Relaxed point defects in Mg3WO6 (P21/c)

Each is one defect in a periodic cell, named by the atoms that it adds and removes. Nearby atoms may have rearranged, and its site needn't be the most stable one. Unless it was free, the lattice is the bulk crystal's, which may come from another functional.

W in place of one O atom (Mg24O47W9, charge +4), loosely relaxed in r2SCAN:
80
Lattice="-10.1919 0 -0.0027 -5.0625 5.3002 7.5518 5.0625 5.3002 -7.5518" pbc="T T T"
Mg 2.51 5.136 -5.947
Mg -1.894 4.943 -5.695
W -4.568 3.997 -5.635
O 0.59 5.663 -5.552
O -0.75 3.61 -4.352
O -6.731 6.125 -4.366
O -5.925 3.445 -4.161
O -1.591 6.131 -4.059
W 0.086 5.258 -3.732
O -3.599 4.261 -3.596
W -5.242 5.386 -3.627
O 1.535 4.219 -3.132
O -4.152 6.801 -3.118
O 1.031 6.763 -3.118
Mg -2.532 5.519 -2.242
Mg 0.044 8.221 -2.11
Mg -5.15 2.851 -2.048
O -0.65 4.924 -1.963
Mg -5.08 8.242 -2.047
Mg 0.079 2.957 -1.938
O -5.84 4.828 -1.906
Mg -7.775 5.545 -1.891
O -1.871 2.307 -1.8
O -6.952 7.605 -1.804
O -7.073 2.264 -1.733
O -1.879 7.647 -1.719
O -3.368 4.422 -0.723
O -9.205 7.177 -0.493
Mg -0.133 0.261 -0.362
O -4.208 1.884 -0.425
O -8.447 4.429 -0.38
O -4.252 7.195 -0.428
O -3.231 9.769 -0.437
O -9.33 1.925 -0.333
Mg -5.083 0.105 -0.133
W -2.592 2.807 -0.08
Mg -0.033 5.412 -0.084
W -7.573 7.977 -0.092
W -2.677 7.997 -0.077
W -7.623 2.709 0.045
Mg -5.078 5.307 -0.042
O -8.598 9.692 0.045
O -6.047 9.032 0.445
O -1.121 3.871 0.528
O -1.589 1.291 0.587
O -6.137 3.758 0.56
O -6.736 6.493 0.633
O -1.686 6.491 0.584
O -6.665 1.204 0.686
O -0.894 9.238 0.756
Mg -10.277 2.563 1.576
Mg -5.111 2.384 1.667
Mg -7.664 5.04 1.696
Mg -5.099 7.699 1.746
O -3.239 3.078 1.761
Mg -2.494 4.993 1.808
O -3.112 8.32 1.804
O -8.332 2.996 1.857
O -8.051 8.252 1.945
O -9.614 5.615 2.031
O -4.428 5.673 1.98
Mg -10.917 7.163 2.091
O -10.96 3.517 3.289
O -5.796 3.5 3.252
O -6.749 6.028 3.364
O -11.858 6.078 3.398
Mg -7.592 2.595 3.676
Mg -2.565 2.632 3.67
W -5.098 5.202 3.71
W -10.102 5.142 3.814
Mg -7.525 7.862 3.821
Mg -2.642 7.921 3.806
O -8.637 4.16 4.384
O -3.57 4.204 4.428
O -9.235 6.729 4.439
O -4.215 6.761 4.436
Mg -12.716 5.65 5.301
O -5.807 4.853 5.532
Mg -7.639 5.596 5.453
O -10.873 4.912 5.584

W in place of one O atom (Mg24O47W9, charge +6), loosely relaxed in r2SCAN:
80
Lattice="-10.1919 0 -0.0027 -5.0625 5.3002 7.5518 5.0625 5.3002 -7.5518" pbc="T T T"
Mg 2.458 5.116 -5.969
O -4.094 5.705 -6.033
Mg -2.059 5.103 -5.703
O 0.54 5.628 -5.624
W -4.722 4.107 -5.423
O -0.881 3.637 -4.481
O -6.718 5.991 -4.267
O -5.881 3.246 -4.232
O -1.619 6.127 -4.036
W 0.051 5.252 -3.814
O -3.649 4.305 -3.502
W -5.183 5.491 -3.39
O 1.481 4.145 -3.292
O 1.024 6.721 -3.158
O -4.11 6.912 -3.115
Mg 0.066 2.899 -2.08
Mg -7.788 5.43 -2.099
Mg -2.425 5.541 -2.138
Mg 0.022 8.168 -2.116
Mg -5.142 8.302 -2.129
Mg -5.088 2.779 -2.008
O -0.598 4.857 -2.009
O -7.024 2.261 -1.792
O -1.862 2.267 -1.811
O -5.833 4.756 -1.847
O -6.907 7.367 -1.757
O -1.907 7.653 -1.748
O -3.337 4.397 -0.706
O -9.297 1.99 -0.498
O -4.342 7.227 -0.478
O -9.259 7.365 -0.464
O -4.175 1.866 -0.422
O -8.347 4.536 -0.432
O -3.245 9.755 -0.446
Mg -0.157 0.335 -0.295
Mg -5.124 0.133 -0.179
W -2.547 2.782 -0.092
Mg 0.011 5.332 -0.14
W -7.518 7.73 -0.055
W -2.75 7.97 -0.115
W -7.621 2.752 -0.024
Mg -5.002 5.281 0.028
O -6.761 9.344 0.143
O -1.752 6.405 0.441
O -1.078 3.82 0.535
O -6.636 1.286 0.636
O -1.582 1.258 0.639
O -6.125 3.784 0.557
O -6.555 6.521 0.849
O -0.848 9.141 0.755
Mg -5.081 2.397 1.581
Mg -10.223 2.489 1.59
Mg -7.586 4.968 1.723
O -8.311 3.028 1.783
O -3.203 3.029 1.756
Mg -2.442 4.921 1.774
O -3.079 8.26 1.775
O -9.565 5.618 1.945
Mg -10.947 7.084 1.89
O -8.309 8.259 1.881
O -4.36 5.523 2
Mg -4.932 7.486 2.193
O -5.758 3.439 3.261
O -10.907 3.48 3.322
O -11.803 6.03 3.312
O -6.661 6.025 3.376
Mg -7.572 2.599 3.628
Mg -2.549 2.597 3.635
W -5.056 5.103 3.735
W -10.02 5.159 3.729
Mg -7.559 7.859 3.763
Mg -2.555 7.885 3.78
O -4.187 6.79 4.241
O -8.543 4.203 4.274
O -9.191 6.727 4.398
O -3.529 4.162 4.522
Mg -12.603 5.653 5.184
Mg -7.603 5.581 5.449
O -10.784 4.92 5.524
O -5.723 4.865 5.57

W in place of one O atom (Mg24O47W9, charge +8), loosely relaxed in r2SCAN:
80
Lattice="-10.1919 0 -0.0027 -5.0625 5.3002 7.5518 5.0625 5.3002 -7.5518" pbc="T T T"
Mg 2.352 5.104 -6.007
O -4.442 5.812 -5.55
Mg -1.662 4.927 -5.531
O 0.462 5.631 -5.412
O -5.19 3.639 -4.414
O -6.872 6.05 -4.262
O -0.847 3.582 -4.112
O -1.679 6.018 -3.87
Mg -2.52 7.841 -3.856
W -5.35 5.339 -3.689
W 0.085 5.377 -3.554
O 1.501 4.199 -3.141
O -4.149 6.579 -3.097
O 1.022 6.815 -2.917
Mg -0.034 3.05 -2.154
O -5.846 4.765 -2.057
Mg -5.018 8.195 -2.142
Mg -7.749 5.408 -1.889
Mg -2.427 5.625 -1.938
Mg 0.075 8.274 -1.864
O -0.568 4.982 -1.788
O -1.789 2.092 -1.734
O -7.066 2.246 -1.728
O -6.865 7.411 -1.727
Mg -5.105 2.795 -1.633
O -1.885 7.631 -1.641
O -3.435 4.143 -1.003
Mg -0.32 0.826 -0.95
O -4.254 7.051 -0.482
O -8.826 10.188 -0.458
O -9.382 2.272 -0.425
O -3.315 9.657 -0.351
O -4.13 1.683 -0.267
O -8.293 4.606 -0.216
O -9.116 7.587 -0.136
W -2.546 2.712 0.005
W -7.248 7.747 0.013
W -2.74 7.886 -0.013
W -7.628 2.713 0.061
Mg -4.902 5.199 0.076
Mg -10.157 5.343 0.084
O -5.978 3.608 0.333
O -6.005 8.974 0.518
O -1.538 1.198 0.625
O -1.187 3.845 0.575
O -1.716 6.408 0.632
O -6.762 1.133 0.7
O -0.942 9.009 0.695
O -6.562 6.342 0.791
W -9.463 9.551 1.074
Mg -5.101 2.297 1.582
Mg -10.211 2.52 1.585
O -3.241 3.011 1.775
Mg -7.726 4.98 1.807
O -8.261 3.011 1.865
O -3.042 8.284 1.921
O -8.052 8.635 1.86
Mg -2.394 4.918 2.001
O -4.329 5.582 2.029
O -9.614 5.714 2.095
Mg -10.928 7.299 2.089
Mg -4.959 7.57 2.257
O -5.832 3.419 3.114
O -11.015 3.56 3.259
O -6.713 6.024 3.282
O -11.818 6.18 3.461
Mg -2.588 2.621 3.696
W -5.144 5.027 3.677
W -10.143 5.197 3.857
Mg -7.549 7.719 3.86
Mg -2.707 7.816 3.957
O -8.697 4.107 4.365
O -3.587 4.163 4.41
O -4.308 6.699 4.482
O -9.25 6.735 4.563
O -5.929 4.727 5.443
Mg -12.779 5.598 5.384
Mg -7.77 5.466 5.54
O -10.924 4.826 5.596
Mg -10.228 5.34 7.375

W in place of one O atom (Mg24O47W9, charge +3, atomic moments summing to 0.9 μB), loosely relaxed in r2SCAN:
80
Lattice="-10.1919 0 -0.0027 -5.0625 5.3002 7.5518 5.0625 5.3002 -7.5518" pbc="T T T"
Mg 2.5 5.114 -5.886
Mg -1.879 4.911 -5.746
W -4.546 4.045 -5.567
O 0.58 5.672 -5.579
O -0.721 3.607 -4.403
O -6.707 6.191 -4.38
O -5.966 3.513 -4.169
O -1.614 6.112 -4.079
Mg -2.549 7.878 -3.871
Mg 2.406 2.642 -3.749
W 0.067 5.247 -3.747
W -5.238 5.445 -3.618
O -3.649 4.249 -3.504
O 1.016 6.778 -3.173
O 1.545 4.254 -3.14
O -4.171 6.857 -3.04
Mg -2.546 5.537 -2.218
Mg -5.151 2.885 -2.112
Mg 0.041 8.213 -2.144
O -0.654 4.924 -1.977
O -5.845 4.862 -1.886
Mg -7.788 5.58 -1.868
O -1.879 2.315 -1.824
Mg 0.076 2.96 -1.84
O -6.933 7.625 -1.805
Mg -5.035 8.294 -1.797
O -7.075 2.275 -1.733
O -1.867 7.603 -1.731
O -3.359 4.42 -0.699
O -9.19 7.119 -0.568
O -4.232 1.906 -0.475
O -3.302 9.713 -0.521
O -8.484 4.377 -0.424
O -9.316 1.851 -0.298
O -4.173 7.159 -0.318
Mg -5.067 0.133 -0.145
W -2.605 2.789 -0.091
Mg -0.037 5.398 -0.064
W -7.605 7.975 -0.081
W -7.631 2.695 0.049
Mg -5.07 5.306 -0.03
W -2.558 8.019 -0.049
O -8.601 9.663 0.041
O -5.998 9.022 0.352
O -1.661 1.213 0.539
O -1.067 3.779 0.457
O -6.165 3.765 0.594
O -1.689 6.423 0.606
O -6.752 6.477 0.636
O -6.656 1.197 0.67
O -0.933 9.099 0.707
Mg -10.284 2.478 1.583
Mg -5.113 2.389 1.695
O -3.228 3.077 1.747
Mg -7.654 5.03 1.734
Mg -5.045 7.715 1.664
O -3.116 8.347 1.825
O -8.345 2.99 1.856
Mg -2.461 4.974 1.851
O -7.985 8.301 1.916
O -9.604 5.649 2.008
O -4.419 5.659 2.009
Mg -10.931 7.198 2.09
O -11.016 3.597 3.172
O -5.805 3.508 3.286
O -6.754 6.034 3.377
O -11.865 6.125 3.41
Mg -2.541 2.645 3.697
W -5.096 5.231 3.727
W -10.105 5.138 3.792
Mg -7.53 7.883 3.801
O -8.63 4.179 4.333
O -3.566 4.216 4.421
O -9.244 6.743 4.402
O -4.223 6.78 4.465
Mg -12.718 5.668 5.297
O -5.805 4.854 5.544
Mg -7.642 5.611 5.452
O -10.872 4.929 5.553
Mg -5.206 5.477 7.25

W in place of one O atom (Mg24O47W9, charge +5, atomic moments summing to 0.9 μB), loosely relaxed in r2SCAN:
80
Lattice="-10.1919 0 -0.0027 -5.0625 5.3002 7.5518 5.0625 5.3002 -7.5518" pbc="T T T"
Mg 2.511 5.119 -5.935
Mg -1.886 4.966 -5.689
W -4.559 3.978 -5.636
O 0.585 5.645 -5.559
O -0.786 3.619 -4.357
O -6.73 6.122 -4.322
O -5.888 3.441 -4.244
O -1.586 6.147 -4.05
O -3.577 4.337 -3.715
W 0.091 5.263 -3.741
W -5.229 5.428 -3.585
O 1.548 4.22 -3.172
O -4.182 6.852 -3.175
O 1.029 6.764 -3.114
Mg -2.478 5.531 -2.208
Mg 0.027 8.219 -2.132
Mg -5.12 8.288 -2.05
O -0.624 4.909 -1.964
Mg -5.128 2.822 -1.941
Mg 0.086 2.949 -1.943
O -5.829 4.808 -1.943
Mg -7.786 5.541 -1.924
O -1.855 2.277 -1.788
O -6.96 7.577 -1.763
O -7.066 2.286 -1.745
O -1.903 7.639 -1.749
O -3.392 4.363 -0.792
O -4.277 7.192 -0.466
O -9.239 7.266 -0.483
Mg -0.143 0.263 -0.362
O -4.187 1.847 -0.39
O -8.44 4.447 -0.391
O -3.237 9.755 -0.447
O -9.321 1.922 -0.341
Mg -5.087 0.094 -0.123
W -2.572 2.784 -0.071
Mg -0.025 5.412 -0.095
W -2.699 7.984 -0.102
W -7.625 2.716 0.037
Mg -5.043 5.296 -0.022
W -7.562 7.923 -0.038
O -8.595 9.781 0.265
O -6.119 3.752 0.531
O -1.13 3.875 0.515
O -1.735 6.443 0.525
O -6.084 9.029 0.463
O -1.562 1.276 0.624
O -6.727 6.457 0.64
O -6.663 1.218 0.682
O -0.89 9.163 0.745
Mg -10.278 2.61 1.59
Mg -5.1 2.384 1.653
Mg -7.672 5.027 1.723
O -3.228 3.075 1.762
Mg -2.483 4.969 1.845
Mg -5.076 7.696 1.793
O -3.105 8.297 1.79
O -8.329 3.01 1.853
O -9.637 5.634 2.018
O -4.42 5.662 1.975
Mg -10.993 7.15 2.015
O -8.137 8.093 1.971
O -5.778 3.501 3.245
O -10.98 3.55 3.297
O -6.745 6.024 3.374
O -11.859 6.104 3.393
Mg -7.571 2.622 3.672
Mg -2.569 2.643 3.686
W -5.09 5.207 3.71
W -10.099 5.184 3.812
Mg -7.519 7.859 3.838
Mg -2.617 7.928 3.804
O -8.639 4.187 4.356
O -4.21 6.774 4.415
O -3.564 4.213 4.453
O -9.238 6.758 4.457
Mg -12.707 5.679 5.275
O -5.799 4.844 5.536
Mg -7.632 5.587 5.456
O -10.875 4.934 5.588

W in place of one O atom (Mg24O47W9, charge +7, atomic moments summing to 0.9 μB), loosely relaxed in r2SCAN:
80
Lattice="-10.1919 0 -0.0027 -5.0625 5.3002 7.5518 5.0625 5.3002 -7.5518" pbc="T T T"
Mg 2.349 5.123 -5.99
Mg -1.788 4.959 -5.531
O -4.36 5.735 -5.463
O 0.482 5.665 -5.404
O -5.349 3.646 -4.457
O -6.891 6.096 -4.24
O -0.816 3.591 -4.113
O -1.685 6.026 -3.87
Mg -2.504 7.858 -3.852
W -5.356 5.392 -3.729
W 0.085 5.337 -3.562
O 1.531 4.202 -3.145
O -4.164 6.613 -3.069
O 0.994 6.81 -2.905
Mg 0.012 3.002 -2.092
O -5.805 4.76 -2.081
Mg -5.01 8.189 -2.06
Mg -2.425 5.653 -1.952
Mg -7.718 5.428 -1.893
O -0.579 4.954 -1.796
Mg 0.094 8.292 -1.845
O -1.781 2.075 -1.696
O -7.06 2.235 -1.737
Mg -5.105 2.792 -1.681
O -6.923 7.487 -1.749
O -1.867 7.643 -1.652
O -3.425 4.183 -0.996
Mg -0.431 0.722 -0.778
O -9.357 2.083 -0.391
O -4.228 7.08 -0.449
O -3.347 9.686 -0.391
O -8.483 9.764 -0.425
O -4.138 1.716 -0.276
O -8.343 4.514 -0.287
W -2.563 2.755 0.014
Mg -4.953 5.243 0.031
O -9.224 7.434 -0.031
W -7.348 7.859 -0.022
W -2.698 7.938 -0.014
W -7.625 2.7 0.05
Mg -10.146 5.371 0.062
O -5.998 3.637 0.349
O -1.003 9.196 0.497
O -1.167 3.86 0.567
O -5.998 8.967 0.581
O -6.724 1.148 0.706
O -1.578 1.263 0.73
O -6.671 6.384 0.682
O -1.678 6.468 0.658
W -9.523 9.389 1.126
Mg -5.113 2.327 1.602
Mg -10.2 2.502 1.587
O -3.265 3.078 1.769
Mg -7.677 4.98 1.772
O -8.254 3.007 1.859
O -3.046 8.346 1.892
Mg -2.424 4.972 1.988
O -4.359 5.648 1.988
O -8.045 8.552 1.974
O -9.579 5.601 2.098
Mg -10.759 7.215 2.102
Mg -5.01 7.659 2.087
O -5.828 3.466 3.114
O -11.019 3.537 3.259
O -6.72 6.031 3.269
O -11.788 6.172 3.439
Mg -2.61 2.631 3.704
W -5.12 5.092 3.67
Mg -7.526 7.719 3.843
W -10.155 5.141 3.863
Mg -2.682 7.814 3.901
O -8.696 4.086 4.385
O -3.565 4.201 4.36
O -9.247 6.737 4.524
O -4.278 6.706 4.466
O -5.9 4.752 5.437
Mg -7.771 5.478 5.491
Mg -12.794 5.57 5.466
O -10.909 4.83 5.613
Mg -10.227 5.345 7.415

W in place of one Mg atom (Mg23O48W9, charge +4), loosely relaxed in r2SCAN:
80
Lattice="-10.1919 0 -0.0027 -5.0625 5.3002 7.5518 5.0625 5.3002 -7.5518" pbc="T T T"
O -4.485 5.581 -5.742
Mg -2.505 4.961 -5.559
Mg 2.506 5.049 -5.613
O 0.593 5.679 -5.614
O -5.934 3.657 -4.373
O -0.899 3.699 -4.424
O -6.62 6.279 -4.354
O -1.622 6.238 -4.173
W -0.013 5.272 -3.807
W -5.176 5.234 -3.701
O -3.514 4.384 -3.45
O 1.598 4.364 -3.402
O 0.885 6.884 -3.251
O -4.248 6.866 -3.232
Mg -2.526 5.625 -2.177
O -5.819 4.904 -1.985
O -0.633 4.935 -2.005
Mg -7.84 5.585 -1.963
Mg 0.09 8.198 -1.965
Mg -5.136 8.223 -1.945
O -7.045 2.24 -1.775
O -1.875 2.332 -1.782
Mg -5.128 2.822 -1.838
Mg 0.082 2.981 -1.793
O -7.026 7.546 -1.764
O -1.869 7.614 -1.776
O -3.371 4.368 -0.681
O -8.552 4.16 -0.64
O -3.314 9.601 -0.577
O -9.317 1.616 -0.477
O -9.232 7.022 -0.495
O -4.199 7.053 -0.45
O -8.607 9.636 -0.5
O -4.095 1.738 -0.419
W -2.589 2.817 -0.09
W -2.636 7.924 -0.056
W -7.553 2.672 0.047
Mg -5.093 5.299 -0.005
Mg 0.002 5.298 -0.003
W -10.189 10.597 -0.005
W -7.596 7.781 0.084
O -5.989 3.547 0.438
O -6.093 8.861 0.419
O -1.577 0.96 0.491
O -0.956 3.575 0.491
O -0.869 8.98 0.467
O -6.869 0.999 0.573
O -1.635 6.437 0.634
O -6.815 6.228 0.672
O -8.318 2.982 1.768
O -3.161 3.051 1.758
Mg -10.268 7.615 1.78
Mg -5.058 7.774 1.836
O -8.312 8.264 1.776
O -3.142 8.356 1.767
Mg -5.052 2.372 1.925
Mg -10.277 2.396 1.963
Mg -2.348 5.01 1.957
O -9.555 5.661 2
O -4.369 5.693 1.975
Mg -7.661 4.971 2.166
O -11.071 3.712 3.25
O -5.938 3.728 3.22
O -11.785 6.23 3.396
O -6.674 6.21 3.443
W -5.011 5.36 3.692
Mg -7.624 2.647 3.77
Mg -2.53 2.647 3.773
W -10.171 5.324 3.802
Mg -12.72 7.948 3.77
Mg -7.625 7.948 3.772
O -8.564 4.355 4.167
O -3.565 4.318 4.344
O -9.287 6.897 4.421
O -4.253 6.939 4.361
Mg -7.679 5.634 5.549
O -10.779 4.917 5.608
Mg -12.692 5.548 5.602
O -5.7 5.016 5.732
Mg -10.155 5.298 7.548

W in place of one Mg atom (Mg23O48W9, charge +3, atomic moments summing to 0.9 μB), loosely relaxed in r2SCAN:
80
Lattice="-10.1919 0 -0.0027 -5.0625 5.3002 7.5518 5.0625 5.3002 -7.5518" pbc="T T T"
O -4.457 5.595 -5.715
Mg -2.505 4.961 -5.562
Mg 2.513 5.039 -5.632
O 0.602 5.685 -5.614
O -5.937 3.657 -4.386
O -0.892 3.696 -4.435
O -6.632 6.273 -4.356
O -1.619 6.237 -4.19
W -0.015 5.276 -3.811
W -5.171 5.239 -3.727
O -3.51 4.386 -3.446
O 1.595 4.368 -3.394
O -4.259 6.876 -3.241
O 0.879 6.886 -3.244
Mg -2.543 5.623 -2.152
O -5.813 4.911 -1.998
O -0.641 4.934 -2.01
Mg -7.827 5.585 -1.958
Mg 0.054 8.192 -1.956
Mg -5.115 8.214 -1.916
O -7.022 2.248 -1.795
O -1.875 2.338 -1.79
Mg -5.124 2.845 -1.81
Mg 0.081 2.984 -1.796
O -7.016 7.542 -1.771
O -1.896 7.582 -1.801
O -3.372 4.347 -0.676
O -8.556 4.175 -0.647
O -3.324 9.6 -0.573
O -9.23 7.014 -0.504
O -8.58 9.614 -0.493
O -9.29 1.667 -0.447
O -4.098 1.731 -0.416
O -4.187 7.048 -0.434
W -2.579 2.789 -0.076
W -7.589 2.653 0.031
Mg -5.093 5.299 -0.005
Mg 0.002 5.298 -0.003
W -2.599 7.944 -0.04
W -7.606 7.808 0.07
O -6.001 3.551 0.422
O -6.089 8.868 0.415
O -0.897 8.93 0.437
O -1.605 0.983 0.485
O -0.957 3.584 0.502
O -6.859 1 0.568
O -1.631 6.423 0.64
O -6.813 6.25 0.669
O -8.291 3.015 1.793
O -3.171 3.055 1.765
Mg -10.266 7.612 1.783
Mg -5.063 7.751 1.807
O -8.312 8.258 1.783
O -3.166 8.347 1.786
Mg -5.073 2.381 1.897
Mg -10.241 2.403 1.953
Mg -2.36 5.012 1.95
O -9.546 5.662 2.004
O -4.375 5.686 1.989
Mg -7.643 4.973 2.142
O -11.064 3.708 3.243
O -5.926 3.719 3.228
O -11.783 6.226 3.388
O -6.678 6.208 3.44
W -5.016 5.355 3.718
Mg -7.624 2.648 3.771
Mg -2.529 2.647 3.772
W -10.17 5.321 3.805
Mg -7.625 7.948 3.772
Mg -2.528 7.948 3.773
O -8.568 4.357 4.184
O -3.554 4.322 4.347
O -9.294 6.899 4.432
O -4.25 6.938 4.375
O -10.788 4.911 5.608
Mg -12.699 5.556 5.621
Mg -7.679 5.634 5.552
O -5.728 4.999 5.706
W -15.251 5.298 7.547
Mg -10.155 5.298 7.548
